Relaxed structures: MnPd4

A uniaxial stress strained MnPd4 along [010]. Positive strain is tensile. Indices refer to the conventional cell of the ordered crystal (P-1). On the cubic axes of the simpler crystal in which Mn and Pd aren't told apart, [010] is of the type <211>. The atoms and the rest of the lattice relaxed, so that the only stress is the imposed one.

MnPd4 (P-1), spin-polarized, relaxed in PBEsol (VASP):
{"group": "P-1", "cell": {"a": 3.873, "b": 4.718, "c": 4.72, "alpha": 80.32, "beta": 65.91, "gamma": 65.85}, "sites": [["Mn", "1a", 0, 0, 0], ["Pd", "2i", 0.2004, 0.1975, 0.3997], ["Pd", "2i", 0.3992, 0.3998, 0.8027]]}

MnPd4 (P-1), -0.5% uniaxial strain along [010], spin-polarized, relaxed in r2SCAN (VASP):
{"group": "P-1", "cell": {"a": 3.945, "b": 4.752, "c": 4.79, "alpha": 80.07, "beta": 65.75, "gamma": 65.8}, "sites": [["Mn", "1a", 0, 0, 0], ["Pd", "2i", 0.1997, 0.1982, 0.401], ["Pd", "2i", 0.3987, 0.4007, 0.8022]]}

MnPd4 (P-1), -0.5% uniaxial strain along [010], spin-polarized, relaxed in PBEsol (VASP):
{"group": "P-1", "cell": {"a": 3.88, "b": 4.695, "c": 4.727, "alpha": 80.18, "beta": 65.91, "gamma": 65.87}, "sites": [["Mn", "1a", 0, 0, 0], ["Pd", "2i", 0.2002, 0.1977, 0.4001], ["Pd", "2i", 0.3989, 0.3999, 0.8029]]}

MnPd4 (P-1), +0.5% uniaxial strain along [010], spin-polarized, relaxed in r2SCAN (VASP):
{"group": "P-1", "cell": {"a": 3.932, "b": 4.774, "c": 4.795, "alpha": 80.22, "beta": 65.87, "gamma": 65.74}, "sites": [["Mn", "1a", 0, 0, 0], ["Pd", "2i", 0.2002, 0.1981, 0.4007], ["Pd", "2i", 0.3981, 0.4003, 0.8021]]}

MnPd4 (P-1), +0.5% uniaxial strain along [010], spin-polarized, relaxed in PBEsol (VASP):
{"group": "P-1", "cell": {"a": 3.867, "b": 4.713, "c": 4.734, "alpha": 80.36, "beta": 66.02, "gamma": 65.91}, "sites": [["Mn", "1a", 0, 0, 0], ["Pd", "2i", 0.2008, 0.1975, 0.3997], ["Pd", "2i", 0.3981, 0.3993, 0.8026]]}

MnPd4 (P-1), +1% uniaxial strain along [010], spin-polarized, relaxed in r2SCAN (VASP):
{"group": "P-1", "cell": {"a": 3.926, "b": 4.766, "c": 4.806, "alpha": 80.18, "beta": 66.17, "gamma": 65.74}, "sites": [["Mn", "1a", 0, 0, 0], ["Pd", "2i", 0.2, 0.1982, 0.4007], ["Pd", "2i", 0.3983, 0.4, 0.8022]]}

MnPd4 (P-1), +1% uniaxial strain along [010], spin-polarized, relaxed in PBEsol (VASP):
{"group": "P-1", "cell": {"a": 3.861, "b": 4.706, "c": 4.745, "alpha": 80.34, "beta": 66.32, "gamma": 65.91}, "sites": [["Mn", "1a", 0, 0, 0], ["Pd", "2i", 0.2006, 0.1977, 0.3997], ["Pd", "2i", 0.3982, 0.3989, 0.8027]]}

MnPd4 (P-1), +1% uniaxial strain along [010], other dimensions held, spin-polarized, relaxed in r2SCAN (VASP):
{"group": "P-1", "cell": {"a": 3.945, "b": 4.783, "c": 4.804, "alpha": 80.45, "beta": 66.07, "gamma": 65.71}, "sites": [["Mn", "1a", 0, 0, 0], ["Pd", "2i", 0.2001, 0.1981, 0.4007], ["Pd", "2i", 0.398, 0.4005, 0.802]]}

MnPd4 (P-1), +1% uniaxial strain along [010], other dimensions held, spin-polarized, relaxed in PBEsol (VASP):
{"group": "P-1", "cell": {"a": 3.88, "b": 4.721, "c": 4.744, "alpha": 80.57, "beta": 66.21, "gamma": 65.87}, "sites": [["Mn", "1a", 0, 0, 0], ["Pd", "2i", 0.2006, 0.1976, 0.3997], ["Pd", "2i", 0.398, 0.3995, 0.8026]]}
